Relaxed surfaces of LaSnAg2Cd8 (I41/amd)

Miller indices refer to the conventional cell with roughly a = 11.8 Å, c = 7.5 Å. A slab's termination, or an adsorbate's site, needn't be the most stable one. Unless it was free, the lattice is the bulk crystal's, which may come from another functional.

A (100) slab (8 Ag, 32 Cd, 4 La and 4 Sn atoms), relaxed in RPBE with the first 20 atoms held:
48
Lattice="7.6975 0 0 0 12.2603 0 0 0 26.4209" pbc="T T F"
Ag 1.924 3.065 10.885
Ag 5.773 9.195 10.885
Cd 7.144 1.586 11.45
Cd 7.144 4.544 11.45
Cd 0.553 7.716 11.45
Cd 0.553 10.675 11.45
Cd 2.478 0.565 12.471
Cd 2.478 5.565 12.471
Cd 5.22 6.695 12.471
Cd 5.22 11.695 12.471
Ag 0 0 13.95
Sn 0.962 3.065 13.95
La 4.811 3.065 13.95
Ag 0 6.13 13.95
La 2.887 9.195 13.95
Sn 6.735 9.195 13.95
Cd 2.478 0.565 15.43
Cd 2.478 5.565 15.43
Cd 5.22 6.695 15.43
Cd 5.22 11.695 15.43
Ag 3.849 0 7.888
Sn 2.938 3.065 7.852
Ag 3.849 6.13 7.888
Sn 4.759 9.195 7.852
La 6.745 3.065 8.419
La 0.953 9.195 8.419
Cd 1.331 0.583 9.075
Cd 1.331 5.547 9.075
Cd 6.367 6.713 9.075
Cd 6.367 11.677 9.075
Cd 4.382 1.571 10.358
Cd 4.382 4.56 10.358
Cd 3.315 7.701 10.358
Cd 3.315 10.69 10.358
Cd 7.047 1.617 16.477
Cd 7.047 4.513 16.477
Cd 0.651 7.748 16.477
Cd 0.651 10.643 16.477
Ag 1.96 3.065 16.998
Ag 5.738 9.195 16.998
Cd 4.298 1.575 17.921
Cd 4.298 4.555 17.921
Cd 3.4 7.705 17.921
Cd 3.4 10.686 17.921
Cd 1.414 0.611 18.563
Cd 1.414 5.519 18.563
Cd 6.284 6.742 18.563
Cd 6.284 11.649 18.563

A (100) slab (8 Ag, 32 Cd, 4 La and 4 Sn atoms), relaxed in RPBE with the first 24 atoms held:
48
Lattice="7.6975 0 0 0 12.2603 0 0 0 26.4209" pbc="T T F"
Ag 3.849 0 6.638
Sn 2.938 3.065 6.602
Ag 3.849 6.13 6.638
Sn 4.759 9.195 6.602
La 6.745 3.065 7.169
La 0.953 9.195 7.169
Cd 1.331 0.583 7.825
Cd 1.331 5.547 7.825
Cd 6.367 6.713 7.825
Cd 6.367 11.677 7.825
Cd 4.382 1.571 9.108
Cd 4.382 4.56 9.108
Cd 3.315 7.701 9.108
Cd 3.315 10.69 9.108
Ag 1.924 3.065 9.635
Ag 5.773 9.195 9.635
Cd 7.144 1.586 10.2
Cd 7.144 4.544 10.2
Cd 0.553 7.716 10.2
Cd 0.553 10.675 10.2
Cd 2.478 0.565 11.221
Cd 2.478 5.565 11.221
Cd 5.22 6.695 11.221
Cd 5.22 11.695 11.221
Ag 0 0 12.698
Sn 1.079 3.065 12.733
Ag 0 6.13 12.698
Sn 6.618 9.195 12.733
La 4.794 3.065 12.797
La 2.903 9.195 12.797
Cd 2.492 0.501 14.191
Cd 2.492 5.629 14.191
Cd 5.205 6.631 14.191
Cd 5.205 11.76 14.191
Cd 7.076 1.62 15.231
Cd 7.076 4.511 15.231
Cd 0.621 7.75 15.231
Cd 0.621 10.641 15.231
Ag 1.99 3.065 15.724
Ag 5.708 9.195 15.724
Cd 4.308 1.579 16.7
Cd 4.308 4.551 16.7
Cd 3.39 7.709 16.7
Cd 3.39 10.682 16.7
Cd 1.418 0.619 17.322
Cd 1.418 5.511 17.322
Cd 6.279 6.749 17.322
Cd 6.279 11.641 17.322

A (100) slab (8 Ag, 32 Cd, 4 La and 4 Sn atoms), relaxed in RPBE with the first 24 atoms held:
48
Lattice="7.6975 0 0 0 12.2603 0 0 0 26.4209" pbc="T T F"
Cd 1.414 0.611 6.607
Cd 1.414 5.519 6.607
Cd 6.284 6.742 6.607
Cd 6.284 11.649 6.607
Cd 4.298 1.575 7.249
Cd 4.298 4.555 7.249
Cd 3.4 7.705 7.249
Cd 3.4 10.686 7.249
Ag 1.96 3.065 8.173
Ag 5.738 9.195 8.173
Cd 7.047 1.617 8.694
Cd 7.047 4.513 8.694
Cd 0.651 7.748 8.694
Cd 0.651 10.643 8.694
Cd 2.478 0.565 9.741
Cd 2.478 5.565 9.741
Cd 5.22 6.695 9.741
Cd 5.22 11.695 9.741
Ag 0 0 11.221
Sn 0.962 3.065 11.221
La 4.811 3.065 11.221
Ag 0 6.13 11.221
La 2.887 9.195 11.221
Sn 6.735 9.195 11.221
Cd 2.477 0.634 12.738
Cd 2.477 5.496 12.738
Cd 5.221 6.764 12.738
Cd 5.221 11.627 12.738
Cd 7.171 1.543 13.705
Cd 7.171 4.587 13.705
Cd 0.526 7.673 13.705
Cd 0.526 10.717 13.705
Ag 1.844 3.065 14.532
Ag 5.854 9.195 14.532
Cd 4.397 1.576 14.816
Cd 4.397 4.554 14.816
Cd 3.3 7.706 14.816
Cd 3.3 10.684 14.816
Cd 1.334 0.555 16.161
Cd 1.334 5.575 16.161
Cd 6.364 6.685 16.161
Cd 6.364 11.705 16.161
La 6.746 3.065 16.754
La 0.951 9.195 16.754
Ag 3.849 0 17.318
Ag 3.849 6.13 17.318
Sn 3.008 3.065 17.372
Sn 4.69 9.195 17.372

A (100) slab with H added as an adsorbate (8 Ag, 32 Cd, 1 H, 4 La and 4 Sn atoms), relaxed in RPBE with the first 24 atoms held:
49
Lattice="7.6975 0 0 0 12.2603 0 0 0 26.4209" pbc="T T F"
Cd 1.414 0.611 6.607
Cd 1.414 5.519 6.607
Cd 6.284 6.742 6.607
Cd 6.284 11.649 6.607
Cd 4.298 1.575 7.249
Cd 4.298 4.555 7.249
Cd 3.4 7.705 7.249
Cd 3.4 10.686 7.249
Ag 1.96 3.065 8.173
Ag 5.738 9.195 8.173
Cd 7.047 1.617 8.694
Cd 7.047 4.513 8.694
Cd 0.651 7.748 8.694
Cd 0.651 10.643 8.694
Cd 2.478 0.565 9.741
Cd 2.478 5.565 9.741
Cd 5.22 6.695 9.741
Cd 5.22 11.695 9.741
Ag 0 0 11.221
Sn 0.962 3.065 11.221
La 4.811 3.065 11.221
Ag 0 6.13 11.221
La 2.887 9.195 11.221
Sn 6.735 9.195 11.221
Cd 2.501 5.527 12.725
Cd 5.213 6.746 12.742
Cd 5.19 11.677 12.73
Cd 2.478 0.653 12.77
Cd 6.984 1.558 13.736
Cd 7.221 4.606 13.667
Cd 0.657 7.686 13.719
Cd 0.465 10.737 13.691
Ag 5.859 9.138 14.413
Ag 1.806 3.012 14.472
Cd 4.42 4.283 14.601
Cd 3.269 10.521 14.63
Cd 3.416 7.565 15.085
Cd 4.193 1.359 15.34
Cd 6.41 6.581 16.04
Cd 1.232 0.493 16.063
Cd 1.422 5.595 16.134
Cd 6.2 11.662 16.25
La 6.813 3.134 16.761
La 0.928 9.257 16.854
Ag 4.124 5.463 17.262
Sn 5.064 8.973 17.357
Ag 3.433 11.389 17.416
Sn 2.599 3.041 17.458
H 1.99 10.735 18.319

A (100) slab with H added as an adsorbate (8 Ag, 32 Cd, 1 H, 4 La and 4 Sn atoms), relaxed in RPBE with the first 24 atoms held:
49
Lattice="7.6975 0 0 0 12.2603 0 0 0 26.4209" pbc="T T F"
Cd 1.414 0.611 6.607
Cd 1.414 5.519 6.607
Cd 6.284 6.742 6.607
Cd 6.284 11.649 6.607
Cd 4.298 1.575 7.249
Cd 4.298 4.555 7.249
Cd 3.4 7.705 7.249
Cd 3.4 10.686 7.249
Ag 1.96 3.065 8.173
Ag 5.738 9.195 8.173
Cd 7.047 1.617 8.694
Cd 7.047 4.513 8.694
Cd 0.651 7.748 8.694
Cd 0.651 10.643 8.694
Cd 2.478 0.565 9.741
Cd 2.478 5.565 9.741
Cd 5.22 6.695 9.741
Cd 5.22 11.695 9.741
Ag 0 0 11.221
Sn 0.962 3.065 11.221
La 4.811 3.065 11.221
Ag 0 6.13 11.221
La 2.887 9.195 11.221
Sn 6.735 9.195 11.221
Cd 2.487 0.6 12.728
Cd 2.447 5.488 12.737
Cd 5.204 6.73 12.714
Cd 5.21 11.622 12.759
Cd 7.156 4.55 13.687
Cd 0.508 7.683 13.656
Cd 7.32 1.482 13.766
Cd 0.617 10.727 13.751
Ag 5.824 9.22 14.408
Cd 4.49 1.74 14.546
Ag 1.855 3.069 14.652
Cd 3.27 7.863 14.699
Cd 4.384 4.659 14.819
Cd 3.336 10.893 15.189
Cd 1.298 5.661 16.077
Cd 6.317 6.718 16.059
Cd 6.318 11.643 16.079
Cd 1.315 0.544 16.47
La 6.762 3.091 16.828
La 0.887 9.118 16.758
Ag 4.123 0.787 17.219
Ag 3.754 6.402 17.284
Sn 3.11 3.469 17.39
Sn 4.821 9.142 17.37
H 0.381 1.611 17.852

A (100) slab with H added as an adsorbate (8 Ag, 32 Cd, 1 H, 4 La and 4 Sn atoms), relaxed in RPBE with the first 24 atoms held:
49
Lattice="7.6975 0 0 0 12.2603 0 0 0 26.4209" pbc="T T F"
Ag 3.849 0 6.638
Sn 2.938 3.065 6.602
Ag 3.849 6.13 6.638
Sn 4.759 9.195 6.602
La 6.745 3.065 7.169
La 0.953 9.195 7.169
Cd 1.331 0.583 7.825
Cd 1.331 5.547 7.825
Cd 6.367 6.713 7.825
Cd 6.367 11.677 7.825
Cd 4.382 1.571 9.108
Cd 4.382 4.56 9.108
Cd 3.315 7.701 9.108
Cd 3.315 10.69 9.108
Ag 1.924 3.065 9.635
Ag 5.773 9.195 9.635
Cd 7.144 1.586 10.2
Cd 7.144 4.544 10.2
Cd 0.553 7.716 10.2
Cd 0.553 10.675 10.2
Cd 2.478 0.565 11.221
Cd 2.478 5.565 11.221
Cd 5.22 6.695 11.221
Cd 5.22 11.695 11.221
Sn 1.067 3.065 12.73
Ag 7.694 6.139 12.688
La 2.875 9.195 12.665
Sn 6.56 9.195 12.737
Ag 7.694 12.252 12.688
La 4.841 3.065 12.837
Cd 2.509 0.538 14.173
Cd 2.509 5.592 14.173
Cd 5.179 6.668 14.213
Cd 5.179 11.722 14.213
H 1.921 9.195 14.73
Cd 7.122 1.614 15.237
Cd 7.122 4.517 15.237
Cd 0.602 7.681 15.192
Cd 0.602 10.71 15.192
Ag 2.047 3.065 15.723
Ag 5.77 9.195 15.779
Cd 4.378 1.563 16.655
Cd 4.378 4.567 16.655
Cd 3.515 7.698 16.948
Cd 3.515 10.692 16.948
Cd 1.517 0.601 17.311
Cd 1.517 5.529 17.311
Cd 6.417 6.713 17.398
Cd 6.417 11.678 17.398

A (100) slab with H added as an adsorbate (8 Ag, 32 Cd, 1 H, 4 La and 4 Sn atoms), relaxed in RPBE with the first 24 atoms held:
49
Lattice="7.6975 0 0 0 12.2603 0 0 0 26.4209" pbc="T T F"
Ag 3.849 0 6.638
Sn 2.938 3.065 6.602
Ag 3.849 6.13 6.638
Sn 4.759 9.195 6.602
La 6.745 3.065 7.169
La 0.953 9.195 7.169
Cd 1.331 0.583 7.825
Cd 1.331 5.547 7.825
Cd 6.367 6.713 7.825
Cd 6.367 11.677 7.825
Cd 4.382 1.571 9.108
Cd 4.382 4.56 9.108
Cd 3.315 7.701 9.108
Cd 3.315 10.69 9.108
Ag 1.924 3.065 9.635
Ag 5.773 9.195 9.635
Cd 7.144 1.586 10.2
Cd 7.144 4.544 10.2
Cd 0.553 7.716 10.2
Cd 0.553 10.675 10.2
Cd 2.478 0.565 11.221
Cd 2.478 5.565 11.221
Cd 5.22 6.695 11.221
Cd 5.22 11.695 11.221
Ag 7.676 0.017 12.688
Ag 0.01 6.114 12.704
Sn 1.03 3.036 12.757
Sn 6.673 9.189 12.756
La 4.834 2.973 12.915
La 2.87 9.197 12.879
Cd 2.498 0.411 14.122
Cd 2.505 5.641 14.156
Cd 5.243 6.588 14.169
Cd 5.264 11.742 14.257
Cd 7.089 4.423 15.254
Cd 0.666 7.785 15.26
Cd 0.549 10.709 15.302
Cd 7.175 1.482 15.397
Ag 2.058 3.037 15.611
Ag 5.731 9.166 15.688
Cd 4.401 1.521 16.539
Cd 4.314 4.538 16.645
Cd 3.445 7.639 16.643
Cd 3.409 10.633 16.586
Cd 1.619 0.634 17.339
Cd 1.445 5.454 17.287
Cd 6.323 6.718 17.292
Cd 6.416 11.317 17.652
H 6.352 11.424 19.385

A (100) slab with CO added as an adsorbate (8 Ag, 1 C, 32 Cd, 4 La, 1 O and 4 Sn atoms), relaxed in RPBE with the first 24 atoms held:
50
Lattice="7.6975 0 0 0 12.2603 0 0 0 26.4209" pbc="T T F"
Cd 1.414 0.611 6.607
Cd 1.414 5.519 6.607
Cd 6.284 6.742 6.607
Cd 6.284 11.649 6.607
Cd 4.298 1.575 7.249
Cd 4.298 4.555 7.249
Cd 3.4 7.705 7.249
Cd 3.4 10.686 7.249
Ag 1.96 3.065 8.173
Ag 5.738 9.195 8.173
Cd 7.047 1.617 8.694
Cd 7.047 4.513 8.694
Cd 0.651 7.748 8.694
Cd 0.651 10.643 8.694
Cd 2.478 0.565 9.741
Cd 2.478 5.565 9.741
Cd 5.22 6.695 9.741
Cd 5.22 11.695 9.741
Ag 0 0 11.221
Sn 0.962 3.065 11.221
La 4.811 3.065 11.221
Ag 0 6.13 11.221
La 2.887 9.195 11.221
Sn 6.735 9.195 11.221
Cd 2.489 5.526 12.726
Cd 5.217 6.756 12.74
Cd 5.197 11.693 12.723
Cd 2.474 0.667 12.776
Cd 7.195 4.577 13.661
Cd 0.608 7.701 13.676
Cd 0.441 10.759 13.694
Cd 7.063 1.537 13.758
Ag 1.818 3.016 14.504
Ag 5.838 9.172 14.481
Cd 3.236 10.538 14.593
Cd 4.405 4.387 14.673
Cd 3.379 7.609 15.003
Cd 4.272 1.412 15.206
Cd 6.414 6.608 16.003
Cd 1.405 5.592 16.117
Cd 1.314 0.525 16.235
Cd 6.268 11.714 16.195
La 6.788 3.147 16.767
La 0.865 9.253 16.82
Ag 4.051 5.765 17.295
Ag 3.536 11.391 17.324
Sn 2.793 3.116 17.412
Sn 5.014 8.955 17.454
C 0.206 10.597 18.99
O 7.647 11.132 19.984

A (100) slab (8 Ag, 32 Cd, 4 La and 4 Sn atoms), relaxed in RPBE with the first 24 atoms held:
48
Lattice="7.6975 0 0 0 12.2603 0 0 0 26.4209" pbc="T T F"
Cd 1.414 0.611 6.607
Cd 1.414 5.519 6.607
Cd 6.284 6.742 6.607
Cd 6.284 11.649 6.607
Cd 4.298 1.575 7.249
Cd 4.298 4.555 7.249
Cd 3.4 7.705 7.249
Cd 3.4 10.686 7.249
Ag 1.96 3.065 8.173
Ag 5.738 9.195 8.173
Cd 7.047 1.617 8.694
Cd 7.047 4.513 8.694
Cd 0.651 7.748 8.694
Cd 0.651 10.643 8.694
Cd 2.478 0.565 9.741
Cd 2.478 5.565 9.741
Cd 5.22 6.695 9.741
Cd 5.22 11.695 9.741
Ag 0 0 11.221
Sn 0.962 3.065 11.221
La 4.811 3.065 11.221
Ag 0 6.13 11.221
La 2.887 9.195 11.221
Sn 6.735 9.195 11.221
Cd 2.5 5.557 12.725
Cd 5.197 11.687 12.725
Cd 2.482 0.651 12.767
Cd 5.215 6.78 12.766
Cd 7.053 1.551 13.726
Cd 7.241 4.612 13.676
Cd 0.644 7.682 13.724
Cd 0.455 10.742 13.675
Ag 1.832 3.02 14.488
Ag 5.862 9.15 14.486
Cd 4.439 4.345 14.578
Cd 3.256 10.476 14.578
Cd 4.256 1.413 15.198
Cd 3.44 7.544 15.199
Cd 1.29 0.476 16.123
Cd 6.408 6.606 16.119
Cd 1.424 5.589 16.184
Cd 6.272 11.72 16.18
La 6.808 3.11 16.753
La 0.886 9.241 16.753
Ag 4.161 5.356 17.287
Ag 3.534 11.48 17.288
Sn 2.622 2.968 17.45
Sn 5.081 9.099 17.452
